Relaxed structures from a DFT study of CF3 adsorbed on Mo(110)

They can include metastable forms and reference structures, such as a clean host or a free molecule. Learned potentials proposed many of the starting structures, and made any amorphous part.

A slab (CF3Mo64), relaxed in rev-vdW-DF2 with the first 32 atoms held:
68
Lattice="10.9074 0 0 -3.6358 10.2836 0 0 0 22.5" pbc="T T F"
Mo 0 0 6
Mo 2.727 0 6
Mo 5.454 0 6
Mo 8.181 0 6
Mo -0.909 2.571 6
Mo 1.818 2.571 6
Mo 4.545 2.571 6
Mo 7.272 2.571 6
Mo -1.818 5.142 6
Mo 0.909 5.142 6
Mo 3.636 5.142 6
Mo 6.363 5.142 6
Mo -2.727 7.713 6
Mo 0 7.713 6
Mo 2.727 7.713 6
Mo 5.454 7.713 6
Mo 0.909 1.285 8.226
Mo 3.636 1.285 8.226
Mo 6.363 1.285 8.226
Mo 9.089 1.285 8.226
Mo 0 3.856 8.226
Mo 2.727 3.856 8.226
Mo 5.454 3.856 8.226
Mo 8.181 3.856 8.226
Mo -0.909 6.427 8.226
Mo 1.818 6.427 8.226
Mo 4.545 6.427 8.226
Mo 7.272 6.427 8.226
Mo -1.818 8.998 8.226
Mo 0.909 8.998 8.226
Mo 3.636 8.998 8.226
Mo 6.363 8.998 8.226
Mo 0 0 10.456
Mo 5.441 0.009 10.488
Mo 8.175 0.006 10.46
Mo -0.907 2.569 10.462
Mo 1.827 2.565 10.459
Mo 4.552 2.575 10.463
Mo 7.277 2.571 10.464
Mo -1.819 5.142 10.469
Mo 0.911 5.14 10.462
Mo 3.636 5.142 10.456
Mo 6.364 5.144 10.465
Mo 0.001 7.707 10.464
Mo 2.719 7.716 10.46
Mo 5.451 7.715 10.458
Mo 8.179 7.711 10.465
Mo -0.91 10.276 10.463
Mo 0.92 1.274 12.602
Mo 6.4 1.275 12.631
Mo 9.093 1.29 12.594
Mo 2.741 3.849 12.602
Mo 0.003 3.854 12.594
Mo 5.452 3.888 12.579
Mo 8.197 3.866 12.602
Mo -0.913 6.409 12.602
Mo 1.814 6.423 12.594
Mo 4.542 6.43 12.598
Mo 7.273 6.426 12.601
Mo -1.848 8.989 12.578
Mo 0.931 8.966 12.632
Mo 3.66 8.981 12.583
Mo 6.36 9 12.598
Mo 3.605 1.307 12.673
C 4.393 0.75 14.68
F 5.77 1.139 14.93
F 0.851 9.607 14.932
F 3.741 1.213 15.755

A slab (CF3Mo64), relaxed in rev-vdW-DF2 with the first 32 atoms held:
68
Lattice="10.9074 0 0 -3.6358 10.2836 0 0 0 22.5" pbc="T T F"
Mo 0 0 6
Mo 2.727 0 6
Mo 5.454 0 6
Mo 8.181 0 6
Mo -0.909 2.571 6
Mo 1.818 2.571 6
Mo 4.545 2.571 6
Mo 7.272 2.571 6
Mo -1.818 5.142 6
Mo 0.909 5.142 6
Mo 3.636 5.142 6
Mo 6.363 5.142 6
Mo -2.727 7.713 6
Mo 0 7.713 6
Mo 2.727 7.713 6
Mo 5.454 7.713 6
Mo 0.909 1.285 8.226
Mo 3.636 1.285 8.226
Mo 6.363 1.285 8.226
Mo 9.089 1.285 8.226
Mo 0 3.856 8.226
Mo 2.727 3.856 8.226
Mo 5.454 3.856 8.226
Mo 8.181 3.856 8.226
Mo -0.909 6.427 8.226
Mo 1.818 6.427 8.226
Mo 4.545 6.427 8.226
Mo 7.272 6.427 8.226
Mo -1.818 8.998 8.226
Mo 0.909 8.998 8.226
Mo 3.636 8.998 8.226
Mo 6.363 8.998 8.226
Mo 0.001 0.002 10.465
Mo 2.726 0 10.469
Mo 8.18 0 10.456
Mo 1.817 2.57 10.466
Mo 4.546 2.565 10.463
Mo 7.264 2.574 10.46
Mo 9.996 2.572 10.458
Mo 0.909 5.142 10.456
Mo 3.635 5.134 10.463
Mo 9.084 5.148 10.46
Mo 6.35 5.151 10.488
Mo -2.722 7.713 10.465
Mo 0.002 7.711 10.461
Mo 2.735 7.707 10.459
Mo 5.46 7.717 10.462
Mo 1.82 10.282 10.462
Mo 0.91 1.284 12.601
Mo 3.632 1.267 12.602
Mo 6.358 1.281 12.594
Mo 9.088 1.288 12.597
Mo 2.696 3.847 12.578
Mo 5.478 3.823 12.633
Mo 8.204 3.841 12.583
Mo -0.003 3.858 12.599
Mo -0.905 6.431 12.594
Mo 1.828 6.417 12.602
Mo 7.306 6.418 12.632
Mo -1.803 9.008 12.602
Mo 0.911 8.996 12.594
Mo 3.651 8.992 12.601
Mo 6.361 9.029 12.579
Mo 4.515 6.45 12.671
C 5.296 5.888 14.68
F 5.385 4.458 14.925
F 6.668 6.273 14.94
F 4.635 6.346 15.752

A slab (CF3Mo64), relaxed in rev-vdW-DF2 with the first 32 atoms held:
68
Lattice="10.9074 0 0 -3.6358 10.2836 0 0 0 22.5" pbc="T T F"
Mo 0 0 6
Mo 2.727 0 6
Mo 5.454 0 6
Mo 8.181 0 6
Mo -0.909 2.571 6
Mo 1.818 2.571 6
Mo 4.545 2.571 6
Mo 7.272 2.571 6
Mo -1.818 5.142 6
Mo 0.909 5.142 6
Mo 3.636 5.142 6
Mo 6.363 5.142 6
Mo -2.727 7.713 6
Mo 0 7.713 6
Mo 2.727 7.713 6
Mo 5.454 7.713 6
Mo 0.909 1.285 8.226
Mo 3.636 1.285 8.226
Mo 6.363 1.285 8.226
Mo 9.089 1.285 8.226
Mo 0 3.856 8.226
Mo 2.727 3.856 8.226
Mo 5.454 3.856 8.226
Mo 8.181 3.856 8.226
Mo -0.909 6.427 8.226
Mo 1.818 6.427 8.226
Mo 4.545 6.427 8.226
Mo 7.272 6.427 8.226
Mo -1.818 8.998 8.226
Mo 0.909 8.998 8.226
Mo 3.636 8.998 8.226
Mo 6.363 8.998 8.226
Mo 2.726 0.005 10.464
Mo 5.455 0.001 10.466
Mo -0.909 2.571 10.456
Mo 1.816 2.572 10.462
Mo 4.546 2.571 10.469
Mo 7.271 2.569 10.465
Mo 0.9 5.148 10.459
Mo 3.633 5.144 10.462
Mo 6.357 5.141 10.464
Mo 9.083 5.138 10.463
Mo -2.714 7.704 10.488
Mo 0.001 7.721 10.463
Mo 2.727 7.713 10.456
Mo 5.459 7.707 10.46
Mo -3.628 10.28 10.46
Mo 4.547 10.282 10.458
Mo 0.913 1.29 12.594
Mo 3.64 1.304 12.602
Mo 6.361 1.286 12.601
Mo 9.092 1.283 12.598
Mo 5.438 3.847 12.602
Mo 8.182 3.825 12.578
Mo -0.014 3.863 12.601
Mo 2.724 3.858 12.594
Mo 1.807 6.438 12.602
Mo 4.541 6.423 12.594
Mo 7.235 6.437 12.632
Mo -1.841 9.031 12.631
Mo 0.94 9.008 12.578
Mo 3.639 8.997 12.599
Mo 6.339 9.015 12.583
Mo -0.878 6.405 12.673
C -1.664 6.962 14.681
F 7.866 6.577 14.93
F -1.755 8.39 14.931
F -1.012 6.499 15.756

A slab (CF3Mo64), relaxed in rev-vdW-DF2 with the first 32 atoms held:
68
Lattice="10.9074 0 0 -3.6358 10.2836 0 0 0 22.5" pbc="T T F"
Mo 0 0 6
Mo 2.727 0 6
Mo 5.454 0 6
Mo 8.181 0 6
Mo -0.909 2.571 6
Mo 1.818 2.571 6
Mo 4.545 2.571 6
Mo 7.272 2.571 6
Mo -1.818 5.142 6
Mo 0.909 5.142 6
Mo 3.636 5.142 6
Mo 6.363 5.142 6
Mo -2.727 7.713 6
Mo 0 7.713 6
Mo 2.727 7.713 6
Mo 5.454 7.713 6
Mo 0.909 1.285 8.226
Mo 3.636 1.285 8.226
Mo 6.363 1.285 8.226
Mo 9.089 1.285 8.226
Mo 0 3.856 8.226
Mo 2.727 3.856 8.226
Mo 5.454 3.856 8.226
Mo 8.181 3.856 8.226
Mo -0.909 6.427 8.226
Mo 1.818 6.427 8.226
Mo 4.545 6.427 8.226
Mo 7.272 6.427 8.226
Mo -1.818 8.998 8.226
Mo 0.909 8.998 8.226
Mo 3.636 8.998 8.226
Mo 6.363 8.998 8.226
Mo 2.728 -0.001 10.469
Mo 8.181 0 10.456
Mo 10.905 0.002 10.462
Mo 1.816 2.573 10.461
Mo 4.54 2.57 10.464
Mo 7.265 2.567 10.463
Mo 9.99 2.577 10.459
Mo -1.817 5.15 10.463
Mo 0.909 5.142 10.456
Mo 3.641 5.136 10.46
Mo 6.375 5.133 10.488
Mo -2.728 7.718 10.464
Mo 0.001 7.714 10.465
Mo 2.729 7.711 10.458
Mo 5.461 7.71 10.46
Mo 1.817 10.282 10.465
Mo 0.906 1.288 12.594
Mo 3.62 1.276 12.602
Mo 6.364 1.254 12.578
Mo 9.075 1.292 12.602
Mo -0.011 3.867 12.602
Mo 2.724 3.852 12.594
Mo 5.417 3.867 12.632
Mo -0.879 6.437 12.578
Mo 1.821 6.426 12.598
Mo 4.521 6.444 12.583
Mo 7.249 6.46 12.632
Mo -1.814 9.016 12.602
Mo 0.908 8.999 12.601
Mo 3.638 8.996 12.598
Mo 6.367 9.003 12.594
Mo 8.213 3.834 12.672
C 7.427 4.391 14.681
F 6.049 4.006 14.931
F 7.337 5.818 14.93
F 8.079 3.928 15.756
